Relaxed structures: Hg0.125Cd0.5625Mg0.3125Te/Hg0.0625Mg0.9375Te on CdTe(001)

Each layer is strained to the substrate's lattice, and an alloy is one quasirandom cell.

Bulk Hg0.125Cd0.5625Mg0.3125Te, strained in its (001) plane (9 Cd, 2 Hg, 5 Mg and 16 Te atoms), relaxed in r2SCAN+rVV10:
32
Lattice="9.232 0 0 0 9.232 0 0 0 12.9432" pbc="T T T"
Cd 4.616 0.004 0.804
Cd 4.619 4.607 0.809
Cd 9.227 4.605 0.813
Hg 9.226 9.231 0.808
Te 2.307 4.618 2.435
Te 6.923 4.639 2.45
Te 2.31 9.229 2.437
Te 6.917 9.206 2.449
Cd 2.298 2.309 4.057
Hg 6.928 2.304 4.062
Cd 2.297 6.922 4.078
Mg 6.928 6.922 4.053
Te 0.008 2.308 5.715
Te 4.605 2.289 5.693
Te 9.196 6.926 5.691
Te 4.646 6.956 5.666
Mg 4.621 0 7.287
Cd 4.632 4.63 7.282
Mg 9.23 4.622 7.274
Mg 9.226 9.229 7.282
Te 2.307 0 8.848
Te 6.924 0.034 8.872
Te 2.289 4.616 8.87
Te 6.958 4.587 8.899
Cd 2.309 2.3 10.505
Mg 6.923 2.302 10.509
Cd 2.311 6.93 10.497
Cd 6.924 6.935 10.485
Te 4.639 2.306 12.109
Te 9.211 2.31 12.108
Te 4.62 6.921 12.123
Te 9.231 6.914 12.12

A superlattice of the two layers (14 Cd, 6 Hg, 28 Mg and 48 Te atoms), relaxed in r2SCAN:
96
Lattice="9.232 0 0 0 9.232 0 0 0 38.5327" pbc="T T T"
Cd 4.621 -0.001 0.791
Cd 4.622 4.614 0.806
Cd 9.227 4.612 0.801
Hg 9.226 9.225 0.783
Te 2.306 4.621 2.434
Te 2.309 9.228 2.427
Te 6.923 9.197 2.442
Te 6.927 4.646 2.452
Cd 2.297 2.307 4.055
Hg 6.931 2.301 4.057
Cd 2.298 6.926 4.077
Mg 6.935 6.922 4.061
Te 0.008 2.307 5.722
Te 4.607 2.279 5.694
Te 9.196 6.927 5.695
Te 4.652 6.958 5.665
Cd 4.632 4.627 7.278
Mg 9.224 4.626 7.27
Mg 4.627 9.225 7.289
Mg 9.222 9.225 7.28
Te 2.307 0.001 8.836
Te 6.926 0.035 8.869
Te 2.282 4.619 8.862
Te 6.96 4.584 8.899
Cd 2.306 2.301 10.498
Mg 6.923 2.299 10.501
Cd 2.309 6.935 10.493
Cd 6.925 6.935 10.484
Te 4.643 2.307 12.103
Te 9.204 2.31 12.108
Te -0.001 6.922 12.126
Te 4.619 6.929 12.123
Cd 4.623 4.61 13.749
Cd 4.62 0.01 13.757
Hg 9.224 0.005 13.768
Cd 9.225 4.608 13.76
Te 2.315 0.001 15.399
Te 2.311 4.616 15.381
Te 6.92 4.653 15.406
Te 6.913 9.208 15.421
Cd 2.312 2.313 17.022
Hg 6.916 2.316 17.027
Cd 2.312 6.919 17.033
Mg 6.918 6.925 17.028
Te 9.203 6.885 18.63
Te 0.005 2.344 18.663
Te 4.603 2.315 18.691
Te 4.647 6.921 18.652
Mg 4.616 9.222 20.227
Mg 4.618 4.628 20.251
Mg 9.229 4.627 20.272
Hg 9.228 9.225 20.256
Te 2.312 4.62 21.835
Te 6.919 4.618 21.841
Te 2.352 9.226 21.868
Te 6.876 9.23 21.874
Mg 2.308 2.315 23.424
Mg 6.922 2.316 23.429
Mg 2.307 6.915 23.433
Mg 6.923 6.916 23.434
Te 0.001 2.308 25.006
Te 4.613 2.31 25.012
Te 0 6.923 25.011
Te 4.615 6.921 25.016
Mg 0 0.001 26.591
Mg 4.615 0 26.591
Mg 0 4.614 26.592
Mg 4.615 4.614 26.594
Te 2.307 -0.001 28.175
Te 6.924 0 28.175
Te 2.307 4.615 28.174
Te 6.923 4.615 28.173
Mg 2.314 2.306 29.755
Mg 6.917 2.306 29.755
Mg 2.314 6.924 29.755
Mg 6.917 6.924 29.755
Te 0 2.348 31.318
Te 4.615 2.311 31.344
Te 0 6.882 31.319
Te 4.615 6.919 31.345
Mg 4.614 -0.001 32.911
Hg 9.231 0 32.94
Mg 4.615 4.614 32.932
Mg 0 4.615 32.953
Te 2.312 4.613 34.523
Te 6.919 4.613 34.52
Te 2.352 0 34.554
Te 6.878 -0.001 34.552
Mg 2.31 2.315 36.115
Mg 6.921 2.315 36.11
Mg 2.312 6.914 36.109
Mg 6.92 6.914 36.107
Te 4.618 2.312 37.687
Te 9.229 2.316 37.673
Te 4.618 6.919 37.681
Te 9.231 6.906 37.663
